Relaxed structures: Fd-3m Bi2Ru2O7(110) on Pm-3m Cu3Au(110)

1 cell of Bi2Ru2O7(110) on 4 of Cu3Au(110), with [1-10] along [001]; the film is strained by +2.6% and +2.6% in the plane and −1.4% along its normal. The learned potential PET-MAD placed the film on the substrate, for up to three pairs of terminations. DFT then relaxed up to 6 Å on each side of the interface, with the rest of the substrate held and the rest of the film rigid, and the same atoms of each slab alone.

The interface (20 Au, 16 Bi, 60 Cu, 56 O and 16 Ru atoms), relaxed in r2SCAN+rVV10:
168
Lattice="7.4519 0 0 0 10.5386 0 0 0 40.32" pbc="T T F"
Au 0.001 2.634 7.018
Au 3.727 2.634 7.018
Au 0.001 7.903 7.018
Au 3.727 7.903 7.018
Cu 3.724 0 7.094
Cu 7.45 0 7.094
Cu 3.724 5.269 7.094
Cu 7.45 5.269 7.094
Cu 1.863 1.32 8.28
Cu 5.589 1.32 8.28
Cu 1.863 3.95 8.278
Cu 5.589 3.95 8.278
Cu 1.863 6.589 8.28
Cu 5.589 6.589 8.28
Cu 1.863 9.22 8.278
Cu 5.589 9.22 8.278
Cu 3.716 2.634 9.63
Cu 7.442 2.634 9.63
Cu 3.716 7.904 9.63
Cu 7.442 7.904 9.63
Au 0.002 -0.001 9.652
Au 3.728 -0.001 9.652
Au 0.002 5.269 9.652
Au 3.728 5.269 9.652
Cu 1.863 1.324 10.931
Cu 5.589 1.324 10.931
Cu 1.863 3.948 10.933
Cu 5.589 3.948 10.933
Cu 1.863 6.593 10.931
Cu 5.589 6.593 10.931
Cu 1.863 9.217 10.933
Cu 5.589 9.217 10.933
Cu 0 0 12.246
Cu 3.726 0 12.246
Au 0 2.635 12.246
Au 3.726 2.635 12.246
Cu 0 5.269 12.246
Cu 3.726 5.269 12.246
Au 0 7.904 12.246
Au 3.726 7.904 12.246
Cu 1.863 1.317 13.563
Cu 5.589 1.317 13.563
Cu 1.863 3.952 13.563
Cu 5.589 3.952 13.563
Cu 1.863 6.587 13.563
Cu 5.589 6.587 13.563
Cu 1.863 9.221 13.563
Cu 5.589 9.221 13.563
Cu 0.015 2.636 14.881
Cu 3.713 2.635 14.882
Au 0.004 5.265 14.922
Au 3.724 5.264 14.923
Cu 3.751 7.885 14.886
Cu 7.429 7.886 14.885
Au 3.729 10.532 14.861
Au 7.449 10.534 14.859
Cu 5.588 1.332 16.143
Cu 1.863 9.171 16.121
Cu 1.865 1.304 16.178
Cu 5.59 3.942 16.2
Cu 1.864 3.972 16.232
Cu 1.865 6.546 16.245
Cu 5.59 9.201 16.181
Cu 5.589 6.506 16.28
Au 0.004 2.654 17.521
Au 3.725 2.656 17.523
Au 3.745 7.824 17.525
Au 7.436 7.824 17.521
Cu 0.003 10.508 17.471
Cu 3.726 10.508 17.475
Cu 3.767 5.251 17.701
Cu 7.414 5.252 17.698
Cu 1.862 9.233 18.503
Cu 5.592 1.231 18.552
Cu 1.863 1.297 18.624
Cu 5.591 9.242 18.648
Cu 5.592 4.007 18.726
Cu 1.864 3.921 18.804
Cu 1.863 6.447 18.761
Cu 5.599 6.631 19.066
O 5.613 8.209 20.321
O 5.583 1.068 20.438
O 1.854 8.918 20.405
O 1.892 1.218 20.519
Ru 0.001 4.964 20.473
Ru 3.734 4.956 20.465
O 5.604 4.155 20.637
O 1.874 5.801 20.592
Bi 3.693 10.239 20.754
Bi 0.042 10.267 20.767
O 3.41 3.489 21.726
O 0.354 3.562 21.825
O 4.058 6.311 21.849
O 7.155 6.354 21.815
Bi 5.564 2.458 22.125
Bi 1.817 7.479 22.113
Ru 1.886 2.303 22.205
Ru 5.602 7.535 22.181
O 0.397 0.991 22.639
O 3.379 0.972 22.638
O 4.121 8.903 22.573
O 7.088 8.919 22.581
O 1.828 3.121 24.001
O 5.645 3.767 24.022
O 1.91 6.274 24.025
O 5.522 6.816 24.014
O 5.617 0.332 24.133
Bi 3.891 5.163 24.138
O 1.89 9.457 24.141
Ru 0.005 10.217 24.098
Ru 3.791 10.203 24.089
Bi 0.196 4.766 24.17
O 0.436 0.951 25.509
O 3.451 1.026 25.486
O 7.178 8.841 25.49
O 4.098 8.884 25.536
Bi 1.8 7.791 25.698
Ru 1.897 2.296 25.824
Bi 5.37 2.294 25.765
Ru 5.642 7.524 25.849
O 0.438 3.642 26.135
O 4.169 6.207 26.149
O 3.45 3.565 26.169
O 7.126 6.26 26.188
O 5.626 1.022 27.582
O 1.815 1.561 27.619
O 5.628 4.129 27.639
Ru 0.09 4.941 27.602
Ru 3.735 4.949 27.62
O 5.562 8.313 27.618
O 1.915 9.037 27.595
Bi 0.159 10.451 27.614
O 1.911 5.607 27.671
Bi 3.919 10.015 27.663
O 4.233 6.23 28.931
O 3.425 3.528 28.961
O 0.357 3.556 28.982
O 7.181 6.328 28.986
Bi 5.674 2.518 29.313
Ru 1.905 2.318 29.376
Ru 5.587 7.484 29.353
Bi 1.635 7.597 29.442
O 0.342 1.025 29.644
O 4.126 8.856 29.635
O 3.289 0.887 29.758
O 7.15 8.854 29.764
O 1.877 3.201 31.118
O 5.621 6.612 31.132
Ru 3.746 10.143 31.135
O 5.575 0.588 31.211
O 1.847 9.283 31.185
Ru 0.015 10.279 31.161
O 1.815 6.466 31.501
O 5.575 3.513 31.555
Bi 0.047 4.899 31.635
Bi 3.774 4.978 31.618
O 0.596 1.038 32.326
O 4.35 8.845 32.296
O 3.348 0.965 32.525
O 7.078 8.905 32.535
Ru 1.828 2.32 32.791
Ru 5.55 7.546 32.783
Bi 5.196 1.96 32.986
Bi 1.451 7.9 33.029
O 3.422 3.38 33.204
O 7.151 6.491 33.239
O 0.599 3.66 33.317
O 4.28 6.233 33.297

The strained slab of Fd-3m Bi2Ru2O7(110) alone (16 Bi, 56 O and 16 Ru atoms), relaxed in r2SCAN+rVV10:
88
Lattice="7.4519 0 0 0 10.5386 0 0 0 26.88" pbc="T T F"
O 5.948 1.211 6.94
Bi 3.722 10.495 6.892
O 2.263 8.999 7.061
O 1.768 1.199 7.171
Bi 7.415 10.195 7.25
O 5.375 9.072 7.378
O 5.609 4.427 7.905
Ru 3.724 4.888 7.874
Ru 0.022 4.991 7.914
O 1.874 5.36 7.852
O 6.922 6.73 8.002
O 4.112 6.695 8.126
O 3.401 3.086 8.202
O 0.382 3.184 8.349
Ru 1.898 2.036 8.848
Bi 5.732 2.218 8.756
Bi 2.083 7.767 8.764
Ru 5.57 7.755 8.802
O 3.453 0.679 9.083
O 0.298 0.83 9.23
O 7.123 8.922 9.304
O 4.003 8.634 9.592
O 1.954 2.677 10.627
O 5.674 6.596 10.579
O 1.905 6.32 10.685
O 5.615 0.291 10.788
O 5.628 3.722 10.76
Bi 3.857 5.076 10.829
O 1.877 9.411 10.775
Ru 3.786 10.151 10.757
Ru 7.442 10.173 10.768
Bi 0.008 4.989 10.864
O 3.453 0.991 12.146
O 7.18 8.806 12.149
O 0.439 0.916 12.169
O 4.101 8.85 12.196
Bi 5.372 2.26 12.425
Bi 1.802 7.757 12.358
Ru 1.9 2.261 12.483
Ru 5.645 7.489 12.508
O 3.452 3.53 12.829
O 0.44 3.607 12.795
O 4.171 6.172 12.809
O 7.129 6.226 12.847
O 5.629 0.987 14.241
O 1.817 1.526 14.279
O 5.63 4.095 14.298
Ru 0.093 4.906 14.262
Ru 3.737 4.914 14.28
O 1.914 5.572 14.33
O 5.564 8.278 14.278
O 1.917 9.002 14.255
Bi 3.921 9.981 14.323
Bi 0.161 10.416 14.274
O 0.36 3.522 15.642
O 3.427 3.493 15.621
O 4.236 6.195 15.591
O 7.183 6.293 15.646
Ru 1.907 2.283 16.036
Bi 5.677 2.483 15.973
Ru 5.589 7.449 16.013
Bi 1.638 7.562 16.102
O 0.344 0.99 16.304
O 4.129 8.821 16.295
O 3.292 0.852 16.418
O 7.152 8.82 16.424
O 1.88 3.166 17.778
O 5.623 6.577 17.792
O 1.849 9.248 17.845
Ru 3.749 10.108 17.795
Ru 0.017 10.245 17.821
O 5.578 0.553 17.871
O 5.577 3.479 18.214
O 1.818 6.431 18.161
Bi 0.05 4.864 18.295
Bi 3.777 4.943 18.278
O 0.598 1.004 18.986
O 4.352 8.81 18.956
O 3.351 0.93 19.185
O 7.081 8.87 19.195
Ru 5.553 7.511 19.443
Ru 1.83 2.285 19.451
Bi 5.198 1.925 19.645
Bi 1.453 7.865 19.689
O 3.425 3.345 19.863
O 7.154 6.456 19.899
O 0.602 3.626 19.977
O 4.282 6.198 19.957

The interface (20 Au, 16 Bi, 60 Cu, 56 O and 16 Ru atoms), relaxed in r2SCAN+rVV10:
168
Lattice="7.4519 0 0 0 10.5386 0 0 0 40.32" pbc="T T F"
Cu 3.724 0 7.23
Cu 7.45 0 7.23
Au 0.001 2.634 7.154
Au 3.727 2.634 7.154
Cu 3.724 5.269 7.23
Cu 7.45 5.269 7.23
Au 0.001 7.903 7.154
Au 3.727 7.903 7.154
Cu 1.863 1.32 8.416
Cu 5.589 1.32 8.416
Cu 1.863 3.95 8.414
Cu 5.589 3.95 8.414
Cu 1.863 6.589 8.416
Cu 5.589 6.589 8.416
Cu 1.863 9.22 8.414
Cu 5.589 9.22 8.414
Au 0.002 -0.001 9.787
Au 3.728 -0.001 9.787
Cu 3.716 2.634 9.765
Cu 7.442 2.634 9.765
Au 0.002 5.269 9.787
Au 3.728 5.269 9.787
Cu 3.716 7.904 9.765
Cu 7.442 7.904 9.765
Cu 1.863 1.324 11.066
Cu 5.589 1.324 11.066
Cu 1.863 3.948 11.069
Cu 5.589 3.948 11.069
Cu 1.863 6.593 11.066
Cu 5.589 6.593 11.066
Cu 1.863 9.217 11.069
Cu 5.589 9.217 11.069
Cu 0 0 12.382
Cu 3.726 0 12.382
Au 0 2.635 12.382
Au 3.726 2.635 12.382
Cu 0 5.269 12.382
Cu 3.726 5.269 12.382
Au 0 7.904 12.382
Au 3.726 7.904 12.382
Cu 1.863 1.317 13.699
Cu 5.589 1.317 13.699
Cu 1.863 3.952 13.699
Cu 5.589 3.952 13.699
Cu 1.863 6.587 13.699
Cu 5.589 6.587 13.699
Cu 1.863 9.221 13.699
Cu 5.589 9.221 13.699
Cu 3.723 2.634 14.987
Cu 7.448 2.635 14.987
Au 0.009 5.29 15.018
Au 3.725 5.287 15.017
Cu 0.018 7.903 15.045
Cu 3.741 7.904 15.044
Au 3.736 10.518 15.021
Au 7.45 10.521 15.018
Cu 1.857 1.307 16.288
Cu 5.611 1.304 16.31
Cu 1.884 3.962 16.306
Cu 5.583 3.962 16.29
Cu 1.909 6.572 16.415
Cu 5.587 6.578 16.381
Cu 1.86 9.234 16.384
Cu 5.636 9.231 16.413
Au 3.741 2.601 17.598
Au 0.014 2.666 17.599
Cu 3.773 0.001 17.691
Cu 0.041 5.266 17.682
Cu 3.758 5.31 17.677
Au 0.033 7.806 17.709
Au 3.754 8.001 17.704
Cu 0.031 10.497 17.678
Cu 1.845 1.246 18.722
Cu 5.569 4.02 18.726
Cu 5.625 1.255 18.78
Cu 1.9 4.017 18.768
Cu 5.478 6.637 18.932
Cu 1.758 9.172 18.939
Cu 2.112 6.591 19.041
Cu 5.83 9.218 19.034
O 6.329 1.437 20.496
O 2.582 3.851 20.495
O 1.883 1.194 20.606
O 5.625 4.082 20.611
Ru 0.232 0 20.744
Ru 3.959 5.27 20.75
Bi 0.012 5.541 20.699
Bi 3.747 10.275 20.7
O 2.503 6.539 21.039
O 5.405 6.655 20.971
O 1.672 9.151 20.982
O 6.213 9.277 21.032
O 4.032 1.293 22.223
Bi 5.914 2.562 22.311
Bi 2.185 2.721 22.295
O 0.306 4.065 22.274
Ru 2.101 7.85 22.441
Ru 5.812 7.952 22.441
O 3.933 8.706 22.429
O 0.232 0.838 22.496
O 3.966 4.41 22.503
O 0.208 7.068 22.467
O 5.503 6.532 23.861
O 2.474 6.575 23.94
O 6.244 9.197 23.915
O 1.773 9.268 23.863
Bi 0.059 5.36 24.194
Bi 3.691 10.535 24.207
Ru 0.219 0.021 24.251
Ru 3.965 5.218 24.267
O 1.76 1.239 24.667
O 6.317 1.323 24.699
O 2.584 3.925 24.716
O 5.514 4.011 24.682
Ru 2.09 2.637 26.044
Ru 5.898 2.629 26.026
O 3.918 6.001 26.042
O 0.271 6.725 26.019
Bi 5.966 8.139 26.038
O 3.982 9.248 26.006
O 0.17 9.787 26.043
O 3.983 1.818 26.062
O 0.267 3.295 26.095
Bi 2.274 7.703 26.087
O 1.807 1.26 27.494
O 6.18 1.303 27.541
O 2.518 3.908 27.513
O 5.532 3.983 27.491
Bi 3.881 0.21 27.703
Bi -0.001 5.252 27.77
Ru 3.978 5.253 27.828
Ru 0.272 10.482 27.853
O 2.519 6.599 28.139
O 5.531 6.522 28.173
O 1.756 9.218 28.192
O 6.25 9.164 28.153
O 4.051 1.52 29.513
Bi 6.087 2.353 29.536
Bi 2.322 2.948 29.526
O 0.298 3.938 29.511
O 0.234 7.087 29.612
Ru 2.117 7.887 29.562
Ru 5.827 7.89 29.576
O 0.162 0.626 29.679
O 3.864 4.618 29.68
O 3.968 8.586 29.684
O 2.396 6.631 31.125
O 5.526 6.624 31.131
O 1.788 9.157 31.131
O 6.141 9.155 31.119
Bi 3.881 10.303 31.313
Bi 0.175 5.482 31.37
Ru 0.247 10.478 31.541
Ru 3.973 5.318 31.551
O 6.123 1.175 31.759
O 2.399 4.076 31.774
O 1.819 1.057 31.922
O 5.534 4.184 31.918
Ru 2.104 2.612 32.975
Ru 5.824 2.631 32.972
O 3.967 2.361 33.142
O 0.24 2.889 33.136
Bi 2.158 7.839 33.056
Bi 5.897 8.005 33.059
O 3.978 9.248 33.125
O 3.891 6.222 33.17
O 0.253 6.63 33.163
O 0.167 9.572 33.178

The strained slab of Fd-3m Bi2Ru2O7(110) alone (16 Bi, 56 O and 16 Ru atoms), relaxed in r2SCAN+rVV10:
88
Lattice="7.4519 0 0 0 10.5386 0 0 0 25.92" pbc="T T F"
O 6.436 1.377 6.544
O 2.699 3.911 6.541
O 1.807 1.098 6.621
O 5.538 4.167 6.636
Bi 7.274 5.574 6.793
Bi 3.56 10.229 6.788
Ru 0.19 0.025 7.052
Ru 3.925 5.249 7.07
O 5.469 6.617 7.278
O 1.748 9.205 7.301
O 2.748 6.551 7.532
O 6.468 9.249 7.484
Bi 5.888 2.599 8.248
Bi 2.164 2.671 8.215
O 3.955 1.201 8.253
O 0.215 4.141 8.32
O 3.983 8.837 8.62
O 0.233 0.918 8.717
O 3.966 4.327 8.727
O 0.253 6.97 8.656
Ru 2.17 7.856 8.694
Ru 5.889 7.957 8.686
O 5.534 6.535 10.093
O 1.808 9.267 10.099
O 2.535 6.58 10.208
O 6.321 9.198 10.163
Bi 3.718 0.011 10.381
Bi 0.066 5.34 10.362
Ru 0.24 0.057 10.493
Ru 3.982 5.187 10.513
O 1.819 1.245 10.861
O 5.574 4.011 10.886
O 6.383 1.325 10.96
O 2.655 3.923 10.98
Ru 5.945 2.629 12.238
O 0.318 6.724 12.231
Bi 6.014 8.139 12.25
O 4.029 9.248 12.218
O 4.03 1.817 12.274
Ru 2.138 2.637 12.256
O 0.314 3.295 12.307
O 3.965 6 12.254
Bi 2.322 7.703 12.3
O 0.218 9.787 12.255
O 1.855 1.26 13.706
O 2.565 3.908 13.725
O 5.58 3.983 13.703
O 6.227 1.303 13.753
Bi 3.929 0.21 13.915
Bi 0.047 5.252 13.982
Ru 4.026 5.253 14.04
Ru 0.319 10.481 14.065
O 5.579 6.522 14.385
O 2.567 6.599 14.351
O 1.803 9.218 14.404
O 6.298 9.164 14.365
O 4.099 1.519 15.725
Bi 6.135 2.353 15.748
Bi 2.37 2.948 15.738
O 0.346 3.937 15.723
O 0.281 7.087 15.824
Ru 2.164 7.886 15.774
Ru 5.874 7.89 15.788
O 0.209 0.626 15.891
O 3.911 4.618 15.892
O 4.016 8.586 15.896
O 2.443 6.631 17.337
O 5.573 6.624 17.343
O 1.836 9.157 17.343
O 6.189 9.155 17.331
Bi 3.929 10.303 17.525
Bi 0.223 5.482 17.582
Ru 4.02 5.318 17.763
Ru 0.294 10.478 17.753
O 6.171 1.175 17.971
O 2.446 4.076 17.986
O 1.867 1.057 18.134
O 5.581 4.183 18.13
Ru 2.151 2.611 19.187
Ru 5.871 2.631 19.184
O 0.288 2.889 19.349
Bi 2.206 7.838 19.268
Bi 5.945 8.004 19.271
O 4.026 9.248 19.337
O 4.015 2.361 19.354
O 3.939 6.222 19.382
O 0.3 6.63 19.375
O 0.214 9.572 19.39

The interface (20 Au, 16 Bi, 60 Cu, 56 O and 16 Ru atoms), relaxed in r2SCAN+rVV10:
168
Lattice="7.4519 0 0 0 10.5386 0 0 0 40.32" pbc="T T F"
Cu 1.862 1.419 6.966
Cu 5.588 1.419 6.966
Cu 1.863 3.848 6.967
Cu 5.589 3.848 6.967
Cu 1.862 6.688 6.966
Cu 5.588 6.688 6.966
Cu 1.863 9.117 6.967
Cu 5.589 9.117 6.967
Au 0 -0.001 7.999
Au 3.726 -0.001 7.999
Au 0 5.269 7.999
Au 3.726 5.269 7.999
Cu -0.001 2.635 8.054
Cu 3.725 2.635 8.054
Cu -0.001 7.904 8.054
Cu 3.725 7.904 8.054
Cu 1.863 1.297 9.431
Cu 5.589 1.297 9.431
Cu 1.863 3.973 9.432
Cu 5.589 3.973 9.432
Cu 1.863 6.566 9.431
Cu 5.589 6.566 9.431
Cu 1.863 9.242 9.432
Cu 5.589 9.242 9.432
Cu 3.725 0 10.689
Cu 7.451 0 10.689
Au 0.001 2.634 10.71
Au 3.727 2.634 10.71
Cu 3.725 5.269 10.689
Cu 7.451 5.269 10.689
Au 0.001 7.904 10.71
Au 3.727 7.904 10.71
Cu 1.863 1.317 12.009
Cu 5.589 1.317 12.009
Cu 1.863 3.952 12.009
Cu 5.589 3.952 12.009
Cu 1.863 6.587 12.009
Cu 5.589 6.587 12.009
Cu 1.863 9.221 12.009
Cu 5.589 9.221 12.009
Au 0 0 13.327
Au 3.726 0 13.327
Cu 0 2.635 13.327
Cu 3.726 2.635 13.327
Au 0 5.269 13.327
Au 3.726 5.269 13.327
Cu 0 7.904 13.327
Cu 3.726 7.904 13.327
Cu 1.846 1.3 14.642
Cu 5.593 1.302 14.639
Cu 1.851 3.944 14.626
Cu 5.591 3.94 14.619
Cu 1.855 6.607 14.636
Cu 5.583 6.616 14.632
Cu 1.85 9.237 14.68
Cu 5.588 9.23 14.681
Au 3.708 2.616 15.912
Cu 3.707 5.273 15.923
Cu 7.451 5.271 15.894
Au 7.447 2.616 15.971
Au 0.007 7.921 16.01
Au 3.692 7.923 15.978
Cu 0.005 10.524 15.995
Cu 3.693 10.53 15.985
Cu 5.583 1.24 17.227
Cu 1.862 3.913 17.247
Cu 5.549 3.929 17.196
Cu 5.575 6.635 17.209
Cu 1.844 1.249 17.272
Cu 1.848 6.64 17.281
Cu 5.594 9.213 17.327
Cu 1.835 9.144 17.475
Cu 3.715 2.566 18.406
Au 7.404 5.277 18.362
Au 3.732 5.352 18.433
Cu 7.37 2.519 18.534
Cu 3.867 7.923 18.628
Au 3.742 10.5 18.565
Au 7.44 10.509 18.638
Cu 7.317 7.901 18.706
O 3.901 2.455 20.268
O 7.149 2.414 20.45
O 0.114 5.229 20.535
O 3.416 5.322 20.605
O 7.19 8.292 20.65
Ru 5.294 9.049 20.646
Bi 5.437 3.948 20.744
Ru 1.564 9.164 20.686
Bi 1.714 3.797 20.786
O 3.446 9.815 20.866
O 1.131 0.269 21.406
O 4.938 7.448 21.496
O 5.677 0.165 21.576
O 1.942 7.561 21.652
Bi 3.643 1.175 22.064
Ru 7.193 1.332 22.173
Ru 3.485 6.416 22.243
Bi 7.361 6.574 22.183
O 5.632 2.559 22.627
O 1.182 2.615 22.709
O 1.926 5.184 22.69
O 4.942 5.154 22.745
O 3.687 0.012 24.008
O 7.15 0.448 23.99
O 3.421 7.278 24.019
Ru 5.365 3.877 24.147
O 7.402 7.986 24.071
O 3.48 3.124 24.201
Ru 1.592 3.881 24.163
O 7.205 4.565 24.182
Bi 5.567 9.372 24.248
Bi 1.85 9.021 24.32
O 1.337 2.508 25.533
O 5.062 5.231 25.53
O 5.71 2.551 25.58
O 2.048 5.156 25.552
Bi 3.412 1.458 25.742
Bi 6.981 6.499 25.809
Ru 7.254 1.191 25.892
Ru 3.509 6.501 25.867
O 2.05 7.847 26.178
O 5.061 7.77 26.212
O 5.78 10.412 26.192
O 1.286 10.465 26.231
O 3.527 2.703 27.639
O 7.238 5.227 27.625
Ru 1.702 9.146 27.646
O 7.174 1.979 27.662
Bi 5.53 3.682 27.707
Bi 1.77 4.117 27.657
O 3.426 5.766 27.663
O 7.239 8.335 27.682
Ru 5.347 9.154 27.664
O 3.523 9.812 27.714
O 5.036 7.733 29.005
O 1.969 7.761 29.026
O 5.845 10.435 28.975
O 1.341 10.533 29.03
Ru 7.198 1.15 29.397
Ru 3.516 6.523 29.42
Bi 7.286 6.723 29.357
Bi 3.247 1.263 29.485
O 5.738 2.522 29.679
O 1.953 5.23 29.688
O 1.309 2.521 29.807
O 4.901 5.092 29.801
O 7.232 0.279 31.176
O 3.458 2.95 31.229
Ru 5.358 3.809 31.179
Ru 1.626 3.946 31.205
O 3.489 7.406 31.162
O 7.187 4.793 31.254
O 3.427 0.132 31.544
O 7.187 7.718 31.598
Bi 1.659 9.104 31.679
Bi 5.386 9.182 31.662
O 5.961 2.511 32.34
O 2.207 5.244 32.37
O 1.238 2.571 32.579
O 4.96 5.17 32.569
Ru 7.162 1.212 32.827
Ru 3.439 6.525 32.835
Bi 6.807 6.165 33.029
Bi 3.062 1.566 33.073
O 5.034 7.585 33.247
O 1.311 0.157 33.283
O 5.892 10.438 33.341
O 2.211 7.865 33.361
